Relaxed structures from a DFT study of interstitial Zn at the Ga core of the 90° Shockley partial in GaAs (F-43m)

They can include metastable forms and reference structures, such as a clean host or a free molecule. Learned potentials proposed many of the starting structures, and made any amorphous part.

The defect in the dipole's cell (As288Ga288Zn, charge +2), relaxed in r2SCAN:
577
Lattice="19.6274 -19.6999 0.0151 21.968 19.6999 -0.0305 0 0 16.0337" pbc="T T T"
As 20.416 -16.828 0.015
Ga 22.696 -15.982 0.013
As 15.68 -13.539 0.017
As 22.611 -13.531 0.011
Ga 17.999 -12.715 0.014
Ga 24.893 -12.678 0.011
As 10.982 -10.263 0.03
As 17.969 -10.255 0.007
As 24.874 -10.236 0.004
Ga 13.316 -9.431 0.005
Ga 20.287 -9.438 0.005
As 20.325 -6.978 -0.001
As 27.198 -6.981 0
Ga 29.504 -6.2 0.016
Ga 8.594 -6.139 0.031
As 8.5 -3.68 0.037
As 29.564 -3.744 0.01
Ga 3.785 -2.878 0.017
Ga 1.073 0.414 0.016
As 35.447 2.82 0.007
As 7.621 2.885 0.001
Ga 37.757 3.705 -0.007
Ga 16.667 3.771 -0.01
As 30.604 6.1 0.032
As 16.721 6.198 -0.001
As 23.587 6.163 -0.007
Ga 32.941 6.949 0.004
Ga 19.017 7 -0.007
Ga 25.918 6.973 0.001
As 12.131 9.422 -0.015
As 19.027 9.442 -0.001
As 25.948 9.433 0
Ga 14.43 10.212 0.023
Ga 21.324 10.265 -0.008
Ga 28.274 10.25 0.016
As 21.277 12.717 -0.009
As 28.243 12.715 0.002
Ga 16.689 13.465 -0.011
Ga 23.579 13.536 -0.01
As 23.456 15.99 -0.019
Ga 18.85 16.797 -0.018
As 3.404 -0.428 0.067
Ga 7.848 0.408 0.09
Ga 30.591 3.616 0.084
As 14.404 12.647 0.066
Ga 31.874 -3.018 0.215
Ga 13.954 0.637 0.229
As 32.433 -0.629 0.724
Ga 11.75 0.672 1.328
As 34.725 -0.621 1.743
Ga 12.177 -6.043 1.947
As 12.235 -3.565 1.882
As 28.792 -0.477 1.944
Ga 24.348 0.428 1.917
As 10.985 2.957 1.907
Ga 13.224 3.856 1.948
Ga 8.685 7.026 1.947
As 16.98 -16.822 2.019
Ga 19.28 -15.987 2.024
As 19.166 -13.535 2.018
As 26.037 -13.513 1.999
Ga 14.472 -12.752 2.022
Ga 21.467 -12.712 2.016
As 14.466 -10.27 2.017
As 21.436 -10.258 2.009
As 28.299 -10.248 1.99
Ga 30.609 -9.502 1.999
Ga 9.819 -9.396 2.036
Ga 16.8 -9.444 2.013
Ga 23.735 -9.431 2.009
As 30.604 -7.079 2.006
As 16.843 -6.976 2.01
As 23.767 -6.98 2.003
As 9.828 -6.906 2.03
Ga 19.178 -6.162 2.004
Ga 26.07 -6.169 2
As 4.983 -3.688 2.03
As 19.313 -3.7 2
As 26.165 -3.714 1.993
Ga 35.106 -3.039 2.009
Ga 21.651 -2.862 1.991
Ga 28.471 -2.933 2.009
Ga 14.658 -2.831 1.958
As 15.267 -0.416 1.994
As 21.999 -0.415 1.956
Ga 17.545 0.419 1.99
Ga 39.276 0.427 1.982
As 4.207 2.895 2.005
As 17.74 2.875 1.988
As 24.644 2.874 1.98
Ga 34.157 3.568 2.011
Ga 6.471 3.745 1.973
Ga 20.043 3.707 1.991
Ga 27.017 3.67 1.994
As 27.092 6.137 1.999
As 34.102 6.068 2
As 20.138 6.158 1.996
As 13.279 6.263 1.994
Ga 29.441 6.939 2.043
Ga 15.587 7.003 2.001
Ga 22.446 6.989 1.998
As 15.586 9.431 2.021
As 22.473 9.444 1.999
As 29.465 9.425 2.019
Ga 17.878 10.248 2.004
Ga 24.787 10.264 2.002
As 17.834 12.691 2.006
As 24.752 12.723 1.998
Ga 20.119 13.525 1.998
Ga 27.068 13.549 2.007
As 20.003 15.976 1.987
Ga 22.281 16.815 1.988
As 21.967 19.273 2.003
Ga 32.89 -6.303 2.113
Ga 7.306 -2.865 2.101
Ga 4.531 0.453 2.059
As 31.71 2.769 2.138
As 32.854 -3.874 2.239
As 6.896 -0.362 2.219
Ga 9.644 -1.077 2.491
Ga 31.036 0.395 2.451
As 11.95 -0.386 3.695
As 38.076 -0.434 3.921
Ga 27.651 0.405 3.899
Ga 35.692 0.411 3.882
As 14.336 2.936 3.932
Ga 9.842 3.835 3.911
As 9.839 6.254 3.94
As 20.433 -16.827 4.029
Ga 22.715 -15.985 4.035
As 15.676 -13.548 4.021
As 22.612 -13.539 4.023
Ga 17.996 -12.722 4.019
Ga 24.9 -12.718 4.013
As 10.983 -10.268 4.033
As 17.969 -10.263 4.015
As 24.862 -10.274 4.01
Ga 27.153 -9.471 3.998
Ga 13.303 -9.392 4.011
Ga 20.286 -9.443 4.012
As 20.326 -6.985 4.007
As 27.155 -7.04 4.003
As 13.319 -6.901 3.99
Ga 29.465 -6.334 4.01
Ga 22.639 -6.155 4.004
Ga 15.678 -6.133 4.007
Ga 8.647 -6.047 4.044
As 29.46 -3.92 3.998
As 36.236 -3.771 4.033
As 15.784 -3.665 4
As 22.762 -3.699 3.996
Ga 3.775 -2.881 4.035
Zn 11.211 -2.859 3.977
Ga 18.169 -2.871 4.001
Ga 25.077 -2.873 3.994
As 18.594 -0.429 4.009
As 25.351 -0.421 3.967
Ga 1.128 0.42 4.025
Ga 20.927 0.423 3.994
Ga 14.199 0.499 3.958
As 28.153 2.827 4.022
As 21.167 2.874 3.994
As 35.416 2.852 4
As 7.583 2.974 3.992
Ga 16.633 3.727 3.981
Ga 23.5 3.706 3.99
Ga 37.753 3.695 3.984
As 16.702 6.167 4.002
As 23.599 6.163 3.997
Ga 32.943 6.939 4.013
Ga 12.131 7.032 3.99
Ga 19.003 6.98 3.998
Ga 25.93 6.981 4.001
As 19.019 9.425 4.004
As 25.964 9.447 4.003
As 12.128 9.452 4.006
Ga 14.439 10.2 4.033
Ga 21.318 10.256 4.004
Ga 28.293 10.281 4.014
As 21.274 12.709 4.002
As 28.288 12.758 4.006
Ga 16.689 13.481 4.018
Ga 23.575 13.531 4.002
As 23.45 15.985 3.995
Ga 18.85 16.815 3.985
As 8.672 -3.553 4.073
As 3.452 -0.423 4.061
Ga 30.574 3.609 4.134
As 30.599 6.094 4.076
As 14.422 12.624 4.077
Ga 31.669 -3.046 4.242
Ga 8.075 0.582 4.289
As 31.155 -0.642 4.769
Ga 10.425 0.657 5.264
As 28.853 -0.625 5.759
As 34.778 -0.485 5.929
Ga 39.246 0.417 5.938
As 10.927 2.974 5.9
Ga 13.211 3.751 5.904
As 16.959 -16.829 6.023
Ga 19.269 -15.998 6.029
As 19.158 -13.543 6.027
As 26.044 -13.508 6.026
Ga 14.508 -12.708 6.024
Ga 21.461 -12.72 6.027
As 21.428 -10.267 6.02
As 28.305 -10.25 6.002
As 14.484 -10.241 6.011
Ga 30.608 -9.481 6.028
Ga 9.822 -9.405 6.04
Ga 16.814 -9.432 6.017
Ga 23.728 -9.445 6.011
As 30.603 -7.054 6.037
As 16.852 -6.97 6.005
As 23.754 -6.996 6.01
As 9.837 -6.916 6.038
Ga 19.185 -6.161 6.01
Ga 26.057 -6.201 6.008
Ga 12.186 -6.063 6.031
As 26.127 -3.756 6.006
As 4.987 -3.704 6.034
As 19.32 -3.702 6
As 12.24 -3.588 6.038
Ga 28.426 -3.029 5.983
Ga 7.302 -2.866 6.026
Ga 14.639 -2.895 6.046
Ga 21.658 -2.866 6.002
Ga 35.078 -2.948 6.019
As 15.119 -0.436 6.005
As 21.996 -0.419 6.01
Ga 17.488 0.423 6.006
Ga 24.317 0.439 5.995
As 4.239 2.877 6.019
As 17.715 2.874 5.995
As 24.627 2.883 6.004
Ga 20.039 3.701 5.998
Ga 26.984 3.698 6
Ga 34.237 3.685 6.041
Ga 6.496 3.754 6.014
As 34.156 6.146 6.015
As 13.258 6.185 5.982
As 20.132 6.154 6.003
As 27.081 6.157 6.014
Ga 8.697 7.019 5.961
Ga 15.562 6.973 6.002
Ga 22.446 6.981 6.003
As 15.576 9.407 6.034
As 22.472 9.436 6.007
As 29.459 9.444 6.027
Ga 17.873 10.224 6.008
Ga 24.788 10.255 6.008
As 17.84 12.666 6.01
As 24.751 12.714 6.005
Ga 20.118 13.527 6.004
Ga 27.067 13.539 6.005
As 20.003 15.983 5.994
Ga 22.284 16.821 5.999
As 21.971 19.279 5.982
Ga 32.898 -6.292 6.091
As 6.841 -0.426 6.14
Ga 4.531 0.423 6.081
Ga 29.425 6.968 6.052
As 32.866 -3.86 6.172
As 31.91 2.82 6.153
Ga 32.552 0.439 6.459
As 10.461 -0.353 7.69
As 25.515 -0.423 7.933
Ga 27.908 0.416 7.895
Ga 35.929 0.387 7.886
Ga 9.833 3.814 7.912
As 20.437 -16.827 8.032
Ga 22.725 -15.995 8.035
As 15.68 -13.537 8.032
As 22.622 -13.54 8.027
Ga 17.999 -12.714 8.033
Ga 24.9 -12.682 8.018
As 10.983 -10.266 8.046
As 17.968 -10.254 8.026
As 24.877 -10.239 8.016
Ga 13.317 -9.438 8.026
Ga 20.286 -9.438 8.024
Ga 27.176 -9.431 8.005
As 13.357 -6.967 8.007
As 20.325 -6.979 8.019
As 27.199 -6.987 8.013
Ga 15.704 -6.168 8.02
Ga 22.642 -6.156 8.016
Ga 29.504 -6.201 8.033
Ga 8.614 -6.12 8.039
As 36.226 -3.799 8.006
As 8.538 -3.651 8.047
As 15.848 -3.703 8.015
As 22.768 -3.696 8.01
As 29.562 -3.746 8.026
Ga 3.804 -2.872 8.045
Ga 18.207 -2.884 8.013
Ga 25.087 -2.864 8.005
Ga 10.878 -2.815 7.956
As 18.554 -0.434 8.013
As 38.224 -0.442 7.972
Ga 1.119 0.416 8.042
Ga 20.88 0.425 8.002
Ga 14.451 0.657 8.011
As 35.446 2.821 8.023
As 7.623 2.882 8.01
As 21.152 2.872 8.006
As 28.19 2.854 7.981
As 14.295 3.031 7.981
Ga 23.487 3.713 8.006
Ga 37.757 3.706 8.01
Ga 16.649 3.751 7.998
As 30.604 6.099 8.05
As 9.835 6.233 7.965
As 16.697 6.182 8.011
As 23.589 6.165 8.012
Ga 32.941 6.947 8.021
Ga 12.135 6.988 7.988
Ga 19.006 6.985 8.008
Ga 25.921 6.978 8.019
As 12.134 9.413 8.004
As 19.019 9.43 8.017
As 25.954 9.439 8.017
Ga 14.43 10.207 8.04
Ga 21.32 10.26 8.01
Ga 28.281 10.262 8.03
As 21.279 12.714 8.009
As 28.259 12.731 8.017
Ga 16.688 13.462 8.007
Ga 23.583 13.539 8.01
As 23.469 15.995 8.004
Ga 18.847 16.795 8.001
As 3.474 -0.417 8.1
Ga 8.021 0.424 8.098
Ga 30.591 3.615 8.103
As 14.404 12.643 8.084
Ga 31.872 -3.019 8.231
As 32.43 -0.631 8.74
As 34.721 -0.622 9.76
Ga 11.071 0.657 9.784
As 12.226 -3.615 9.918
Ga 24.343 0.427 9.944
As 16.985 -16.821 10.031
Ga 19.288 -15.988 10.036
As 19.17 -13.536 10.032
As 26.041 -13.503 10.012
Ga 14.473 -12.757 10.039
Ga 21.473 -12.716 10.03
As 14.469 -10.276 10.035
As 21.439 -10.262 10.024
As 28.301 -10.248 10.006
Ga 30.612 -9.505 10.016
Ga 16.802 -9.447 10.034
Ga 23.738 -9.436 10.023
As 30.604 -7.081 10.022
As 16.846 -6.977 10.036
As 23.77 -6.985 10.018
As 9.824 -6.918 10.045
Ga 19.182 -6.163 10.025
Ga 26.072 -6.174 10.015
Ga 12.175 -6.102 9.981
As 19.317 -3.701 10.028
As 26.168 -3.719 10.009
Ga 35.104 -3.04 10.025
Ga 14.647 -2.887 9.982
Ga 21.655 -2.865 10.013
Ga 28.472 -2.934 10.026
As 28.796 -0.478 9.962
As 15.09 -0.43 10.045
As 21.987 -0.417 9.994
Ga 17.462 0.422 10.008
Ga 39.277 0.428 9.99
As 4.241 2.87 10.025
As 17.703 2.871 10.007
As 24.644 2.872 9.999
As 10.898 3.043 9.968
Ga 34.157 3.567 10.028
Ga 20.027 3.701 10.006
Ga 27.018 3.669 10.012
Ga 6.485 3.761 9.998
Ga 13.209 3.79 10.035
As 27.091 6.136 10.017
As 34.103 6.065 10.016
As 13.255 6.212 10.01
As 20.126 6.153 10.014
Ga 8.688 7.027 9.97
Ga 15.566 6.975 10.024
Ga 22.441 6.988 10.015
As 15.574 9.409 10.039
As 22.473 9.444 10.017
As 29.462 9.424 10.035
Ga 17.868 10.233 10.022
Ga 24.791 10.27 10.019
As 17.829 12.68 10.023
As 24.765 12.731 10.015
Ga 20.115 13.518 10.014
Ga 27.085 13.566 10.022
As 20.002 15.972 10.004
Ga 22.281 16.811 10.004
As 21.968 19.269 10.003
Ga 9.817 -9.41 10.053
Ga 32.889 -6.304 10.13
As 5.034 -3.669 10.051
Ga 7.359 -2.803 10.083
Ga 4.672 0.427 10.085
Ga 29.44 6.937 10.06
As 7.085 -0.338 10.225
As 31.712 2.768 10.155
As 32.853 -3.875 10.255
Ga 31.039 0.394 10.47
As 11.742 -0.427 11.843
As 38.074 -0.435 11.928
Ga 27.655 0.404 11.916
Ga 35.692 0.41 11.895
As 20.44 -16.827 12.039
Ga 22.726 -15.994 12.045
As 15.678 -13.552 12.037
As 22.615 -13.545 12.035
Ga 17.998 -12.724 12.034
Ga 24.901 -12.718 12.032
As 17.973 -10.266 12.032
As 24.862 -10.275 12.026
Ga 27.153 -9.471 12.016
Ga 13.307 -9.411 12.032
Ga 20.289 -9.445 12.027
As 20.331 -6.988 12.023
As 27.156 -7.041 12.02
As 13.327 -6.921 12.017
Ga 29.466 -6.334 12.025
Ga 22.644 -6.16 12.02
Ga 15.68 -6.127 12.033
As 29.461 -3.92 12.014
As 36.234 -3.773 12.048
As 22.768 -3.705 12.013
As 15.777 -3.65 12.035
Ga 3.788 -2.882 12.041
Ga 11.142 -2.852 11.97
Ga 18.162 -2.864 12.019
Ga 25.081 -2.877 12.01
As 3.461 -0.424 12.034
As 18.488 -0.413 12.049
As 25.357 -0.425 11.982
Ga 1.133 0.42 12.012
Ga 20.861 0.423 12.007
As 28.154 2.826 12.038
As 14.294 2.892 12.004
As 21.152 2.87 12.006
As 35.418 2.852 12.015
As 7.553 3 12.037
Ga 16.604 3.701 12.019
Ga 23.492 3.703 12.003
Ga 37.755 3.692 11.997
Ga 9.803 3.869 12.034
As 16.682 6.146 12.026
As 23.596 6.162 12.012
As 9.829 6.279 11.98
Ga 32.944 6.933 12.03
Ga 12.132 7.021 12.02
Ga 18.988 6.967 12.019
Ga 25.929 6.983 12.017
As 12.129 9.444 12.021
As 19.012 9.415 12.021
As 25.969 9.452 12.019
Ga 21.312 10.251 12.02
Ga 28.301 10.288 12.032
As 21.273 12.705 12.017
As 28.3 12.773 12.024
Ga 16.688 13.479 12.034
Ga 23.575 13.529 12.015
As 23.458 15.984 12.007
Ga 18.847 16.814 11.998
As 10.983 -10.274 12.05
Ga 8.667 -6.039 12.058
As 8.673 -3.526 12.069
Ga 14.034 0.455 12.069
As 30.599 6.092 12.092
Ga 14.438 10.196 12.052
As 14.421 12.621 12.093
Ga 30.575 3.607 12.15
Ga 31.67 -3.046 12.258
Ga 8.05 0.616 12.352
As 31.159 -0.643 12.787
Ga 10.263 0.63 13.457
As 28.856 -0.626 13.775
As 34.783 -0.484 13.946
Ga 39.243 0.415 13.942
As 16.957 -16.83 14.036
Ga 19.266 -15.999 14.039
As 19.158 -13.545 14.041
Ga 14.511 -12.714 14.041
Ga 21.461 -12.721 14.038
As 21.429 -10.268 14.034
As 14.488 -10.247 14.031
As 28.301 -10.24 14.026
Ga 30.607 -9.48 14.043
Ga 16.816 -9.432 14.032
Ga 23.729 -9.446 14.029
As 16.855 -6.969 14.023
As 23.756 -6.998 14.027
Ga 19.189 -6.159 14.023
Ga 26.058 -6.202 14.025
Ga 12.175 -6.086 14.042
As 26.13 -3.757 14.023
As 4.989 -3.711 14.043
As 19.32 -3.7 14.011
As 12.229 -3.591 14.041
Ga 28.429 -3.029 14
Ga 21.656 -2.867 14.013
Ga 35.079 -2.947 14.035
As 21.981 -0.419 14.003
Ga 24.306 0.438 13.997
As 4.218 2.878 14.045
As 10.938 2.946 13.958
As 17.707 2.865 14.02
As 24.622 2.881 14.015
Ga 13.224 3.746 14.012
Ga 20.028 3.693 14.012
Ga 26.981 3.696 14.013
As 20.127 6.148 14.02
As 34.157 6.145 14.033
As 13.256 6.182 14.009
As 27.079 6.156 14.029
Ga 8.688 7.031 14.004
Ga 15.559 6.97 14.034
Ga 22.441 6.977 14.017
As 22.47 9.433 14.022
As 29.457 9.441 14.044
Ga 17.872 10.223 14.026
Ga 24.786 10.252 14.023
As 17.839 12.666 14.025
As 24.748 12.71 14.019
Ga 20.116 13.527 14.018
Ga 27.063 13.533 14.023
As 20.001 15.983 14.006
Ga 22.281 16.82 14.006
As 21.967 19.279 13.973
As 26.035 -13.498 14.054
Ga 9.819 -9.413 14.055
As 30.603 -7.053 14.051
As 9.827 -6.921 14.059
Ga 32.899 -6.291 14.107
Ga 7.294 -2.838 14.061
Ga 14.639 -2.808 14.067
As 6.734 -0.421 14.134
Ga 4.453 0.417 14.084
Ga 17.339 0.423 14.066
Ga 34.238 3.684 14.057
Ga 6.472 3.766 14.062
Ga 29.424 6.965 14.068
As 15.575 9.406 14.052
As 32.867 -3.859 14.188
As 14.943 -0.349 14.176
As 31.911 2.819 14.169
Ga 32.556 0.439 14.477
As 10.192 -0.393 15.767
As 25.511 -0.422 15.938
Ga 27.906 0.417 15.907
Ga 35.935 0.386 15.903
Ga 27.172 -9.424 16.028
As 13.357 -6.959 16.022
Ga 22.642 -6.155 16.031
Ga 15.701 -6.15 16.029
As 36.228 -3.796 16.022
As 15.839 -3.688 16.02
As 22.766 -3.694 16.023
Ga 18.198 -2.876 16.019
Ga 25.086 -2.862 16.019
Ga 10.835 -2.827 15.964
As 18.559 -0.431 15.997
As 38.234 -0.439 15.988
Ga 20.876 0.425 15.995
As 21.155 2.872 16.017
As 28.188 2.855 15.995
As 14.383 3.021 16.018
Ga 23.486 3.71 16.019
Ga 9.859 3.792 15.971
As 9.834 6.22 15.988
Ga 12.13 6.999 16.01
